Relaxed surfaces of MgAl2Te4 (Pmm2)

Miller indices refer to the conventional cell with roughly a = 4.2 Å, b = 8.5 Å, c = 6.3 Å. A slab's termination, or an adsorbate's site, needn't be the most stable one. Unless it was free, the lattice is the bulk crystal's, which may come from another functional.

A (001) slab (8 Al, 4 Mg and 16 Te atoms), relaxed in r2SCAN+rVV10 with the first 10 atoms held:
28
Lattice="8.4261 0 0 0 8.4683 0 0 0 27.0037" pbc="T T F"
Te 2.107 0 11.665
Te 6.32 0 11.665
Te 2.107 4.234 11.906
Te 6.32 4.234 11.906
Mg 0 0 13.502
Mg 4.213 0 13.502
Te 0 2.322 14.957
Te 4.213 2.322 14.957
Te 0 6.147 14.957
Te 4.213 6.147 14.957
Mg 2.106 0 8.504
Te 0.073 2.149 8.567
Te 4.14 2.148 8.567
Te 0.072 6.319 8.566
Te 4.14 6.319 8.567
Al 6.32 2.26 10.172
Al 2.106 2.43 10.182
Al 2.105 6.037 10.18
Al 6.32 6.208 10.172
Al 2.005 6.384 16.514
Al 6.421 6.384 16.515
Al 2.16 2.134 16.606
Al 6.266 2.134 16.606
Te 2.063 4.347 18.179
Te 6.363 4.347 18.18
Te 2.065 8.403 18.169
Te 6.361 8.403 18.17
Mg 4.213 6.36 18.375

A (120) slab (16 Al, 8 Mg and 32 Te atoms), relaxed in r2SCAN+rVV10:
56
Lattice="11.9462 0 0 0 12.6837 0 0 0 26.2661" pbc="T T F"
Te 7.433 5.045 8.304
Mg 10.271 11.076 8.314
Te 10.449 1.407 8.409
Te 7.441 11.334 8.412
Te 4.75 1.778 8.501
Te 1.184 4.63 8.491
Te 10.839 8.308 8.535
Te 4.725 8.061 8.588
Te 1.364 11.386 8.819
Al 2.807 3.005 9.516
Al 2.933 9.506 9.631
Al 6.07 3.569 9.793
Mg 9.168 6.454 9.792
Al 6.226 9.646 9.939
Al 11.696 3.07 9.988
Mg 8.737 0.294 10.176
Al 11.936 9.75 10.376
Te 4.34 4.969 11.384
Te 4.52 11.225 11.409
Te 1.573 1.716 11.518
Te 1.661 8.137 11.609
Te 7.74 8.187 11.603
Te 7.297 2.023 11.718
Te 10.563 4.833 11.654
Te 10.5 11.423 11.846
Al 2.92 3.432 12.999
Mg 6.057 6.479 13
Al 3.044 9.8 13.115
Al 8.962 3.458 13.151
Mg 5.948 0.137 13.266
Al 9.086 9.774 13.267
Te 1.506 5.081 14.42
Te 4.709 8.365 14.548
Te 1.443 11.175 14.612
Te 4.266 1.845 14.663
Te 10.345 1.795 14.657
Te 10.433 8.058 14.748
Te 7.486 4.883 14.858
Te 7.666 11.311 14.882
Al 0.07 3.408 15.89
Mg 3.269 6.636 16.09
Al 5.78 3.304 16.327
Al 0.31 9.412 16.278
Mg 2.838 0.112 16.474
Al 5.936 9.911 16.473
Al 9.073 3.164 16.635
Al 9.199 9.347 16.75
Te 10.642 5.044 17.447
Te 7.281 1.719 17.678
Te 1.167 1.966 17.731
Te 7.255 8.12 17.765
Te 10.822 10.972 17.775
Te 4.565 4.993 17.854
Te 1.557 7.749 17.857
Mg 1.735 4.734 17.952
Te 4.573 11.387 17.962

A (001) slab (8 Al, 4 Mg and 16 Te atoms), relaxed in r2SCAN+rVV10 with the first 14 atoms held:
28
Lattice="8.4261 0 0 0 8.4683 0 0 0 25.4084" pbc="T T F"
Al 2.107 2.297 10.22
Al 6.32 2.297 10.22
Al 2.107 6.171 10.22
Al 6.32 6.171 10.22
Te 2.107 0 11.665
Te 6.32 0 11.665
Te 2.107 4.234 11.906
Te 6.32 4.234 11.906
Mg 0 0 13.502
Mg 4.213 0 13.502
Te 0 2.322 14.957
Te 4.213 2.322 14.957
Te 0 6.147 14.957
Te 4.213 6.147 14.957
Mg 0.701 0 7.385
Mg 3.512 0 7.385
Te 4.238 2.337 8.601
Te 8.402 2.337 8.601
Te 4.238 6.132 8.601
Te 8.402 6.132 8.601
Al 2.107 2.107 16.583
Al 6.32 2.107 16.583
Al 2.107 6.361 16.583
Al 6.32 6.362 16.583
Te 2.107 0 18.158
Te 6.32 0 18.159
Te 2.107 4.234 18.161
Te 6.32 4.234 18.16

A (111) slab (8 Al, 4 Mg and 16 Te atoms), relaxed in r2SCAN+rVV10 with the first 10 atoms held:
28
Lattice="7.6138 0 0 2.3313 9.1667 0 0 0 26.6172" pbc="T T F"
Te 7.243 8.886 11.229
Al 3.708 2.147 11.37
Te 1.205 1.838 12.18
Al 3.708 5.726 12.853
Te 5.113 3.579 12.973
Te 8.819 5.372 13.644
Mg 7.607 7.825 13.789
Te 4.911 7.542 14.471
Al 1.377 0.804 14.611
Te 6.488 0.495 15.422
Te 5.907 7.874 7.061
Mg 2.468 0.993 7.763
Te 7.313 1.048 7.863
Al 6.266 3.169 8.844
Te 3.654 3.2 8.925
Al 6.001 7.114 9.471
Te 7.653 5.088 9.623
Mg 7.6 0.014 10.447
Te 3.566 6.722 10.425
Al 1.27 4.719 16.145
Te 2.481 2.347 16.413
Te 6.4 4.239 16.766
Mg 5.005 6.674 17.246
Al 7.634 2.079 17.494
Te 2.4 6.062 18.049
Al 8.687 8.357 18.024
Te 6.256 8.565 18.621
Te 7.669 0.767 19.607

A (121) slab (8 Al, 4 Mg and 16 Te atoms), relaxed in r2SCAN+rVV10 with the first 11 atoms held:
28
Lattice="7.6138 0 0 -2.9512 10.9988 0 0 0 24.898" pbc="T T F"
Te 5.868 5.755 10.545
Mg 2.325 2.242 11.145
Te -0.371 1.771 11.714
Te 2.162 7.185 11.817
Al 0.757 9.272 12.334
Al 6.039 4.05 12.564
Te -1.746 8.7 12.986
Te 3.537 3.516 13.247
Mg 7.607 0.003 13.847
Te 1.96 10.531 14.416
Te -0.17 4.946 14.519
Te 5.912 2.109 7.352
Te 0.905 7.549 7.76
Mg 4.712 4.037 8.711
Te 2.002 3.798 8.946
Te 4.688 9.606 9.137
Al 6.22 0.739 9.426
Al 2.393 8.61 9.496
Al 0.789 5.956 9.774
Te 0.764 10.907 10.263
Al -1.34 7.397 15.233
Al 3.4 1.612 15.322
Al 5.069 4.357 15.631
Te 3.829 6.612 15.794
Te 1.011 1.294 15.966
Mg 1.89 8.48 16.29
Te 4.864 2.484 17.262
Te -0.365 7.97 17.496

A (122) slab (10 Al, 5 Mg and 20 Te atoms), relaxed in r2SCAN+rVV10 with the first 14 atoms held:
35
Lattice="10.5461 0 0 -3.8137 9.8685 0 0 0 25.378" pbc="T T F"
Te 7.754 0.106 11.53
Al -0.295 7.296 11.534
Te 7.603 7.282 11.508
Mg 10.541 0.003 11.703
Te 4.236 2.699 11.718
Al 6.885 2.67 11.719
Te 0.719 4.942 11.696
Te 4.236 5.982 13.682
Al 6.885 5.995 13.708
Te 0.574 8.674 13.704
Te 0.87 1.399 13.892
Al 3.518 1.369 13.893
Te 7.899 3.641 13.87
Mg 3.361 8.571 13.877
Te 3.995 2.705 7.096
Te 3.787 9.695 7.064
Te 0.433 4.99 7.419
Mg 6.602 2.175 7.749
Al 2.878 4.804 8.091
Al 3.021 8.627 9.214
Te 0.366 8.527 9.324
Te 0.583 1.247 9.372
Mg 3.323 1.307 9.413
Al -0.283 3.685 9.522
Te 4.254 6.349 9.537
Te 7.63 3.971 9.579
Mg -0.545 5.687 14.16
Al 3.252 4.341 15.421
Te 7.875 6.854 15.943
Te 8.431 0.245 16.049
Te 4.59 2.308 16.039
Al -3.434 9.305 16.036
Al -0.02 2.152 16.311
Te 0.843 4.722 16.394
Te 1.247 0.791 18.044
